Relaxed structures: Fm-3m PbSe(110) on F-43m DyNiSb(110)

1 cell of PbSe(110) on 1 of DyNiSb(110), with [1-10] along [1-10]; the film is strained by +2.4% and +2.4% in the plane and −2.0% along its normal. The learned potential PET-MAD placed the film on the substrate, for up to three pairs of terminations. DFT then relaxed up to 6 Å on each side of the interface, with the rest of the substrate held and the rest of the film rigid, and the same atoms of each slab alone.

The interface (10 Dy, 10 Ni, 11 Pb, 10 Sb and 11 Se atoms), relaxed in r2SCAN+rVV10:
52
Lattice="4.4503 0 0 0 6.2937 0 0 0 57.6" pbc="T T F"
Sb 2.225 0.064 6.971
Dy 2.222 3.194 7.029
Ni 4.447 1.507 7.222
Sb 4.448 3.159 9.261
Ni 2.225 4.696 9.279
Dy 0 6.29 9.285
Sb 2.225 0 11.515
Ni 0 1.573 11.515
Dy 2.225 3.147 11.515
Dy 0 0 13.74
Sb 0 3.147 13.74
Ni 2.225 4.72 13.74
Sb 2.225 0 15.965
Ni 0 1.573 15.965
Dy 2.225 3.147 15.965
Dy 0 0 18.191
Sb 0 3.147 18.191
Ni 2.225 4.72 18.191
Sb 2.225 0 20.416
Ni 0 1.573 20.416
Dy 2.225 3.147 20.416
Sb 0 3.137 22.627
Ni 2.225 4.721 22.638
Dy 0 6.287 22.65
Dy 2.225 3.135 24.825
Ni 0 1.533 24.88
Sb 2.225 6.284 24.901
Sb 4.45 3.204 27.007
Ni 2.225 4.687 27.035
Dy 0 0.086 27.219
Se 2.225 6.123 29.065
Pb 2.224 2.962 29.278
Se 4.449 3.365 31.534
Pb 4.449 6.246 31.492
Se 2.224 0.135 33.52
Pb 2.224 3.238 33.567
Pb 4.449 0.119 35.753
Se 4.449 3.266 35.753
Se 2.224 0.119 37.882
Pb 2.224 3.266 37.882
Pb 4.449 0.119 40.01
Se 4.449 3.266 40.01
Se 2.224 0.119 42.139
Pb 2.224 3.266 42.139
Pb 4.449 0.119 44.268
Se 4.449 3.266 44.268
Pb 2.223 3.408 46.317
Se 2.226 6.283 46.314
Pb 4.444 0.162 48.69
Se 4.448 3.298 48.68
Se 2.222 0.031 50.581
Pb 2.225 3.55 50.551

The strained slab of Fm-3m PbSe(110) alone (11 Pb and 11 Se atoms), relaxed in r2SCAN+rVV10:
22
Lattice="4.4503 0 0 0 6.2937 0 0 0 34.56" pbc="T T F"
Se 2.227 0.157 6.702
Pb 2.227 2.918 6.757
Se 0.002 3.186 8.633
Pb 0.002 6.28 8.611
Se 2.227 0.19 10.954
Pb 2.227 3.06 10.977
Pb 0.002 0.068 13.027
Se 0.002 3.215 13.027
Se 2.227 0.068 15.155
Pb 2.227 3.215 15.155
Pb 0.002 0.068 17.284
Se 0.002 3.215 17.284
Se 2.227 0.068 19.413
Pb 2.227 3.215 19.413
Pb 0.002 0.068 21.541
Se 0.002 3.215 21.541
Pb 2.227 3.357 23.591
Se 2.229 6.232 23.587
Pb 4.448 0.111 25.964
Se 0.001 3.247 25.953
Pb 2.228 3.499 27.825
Se 2.225 6.273 27.855
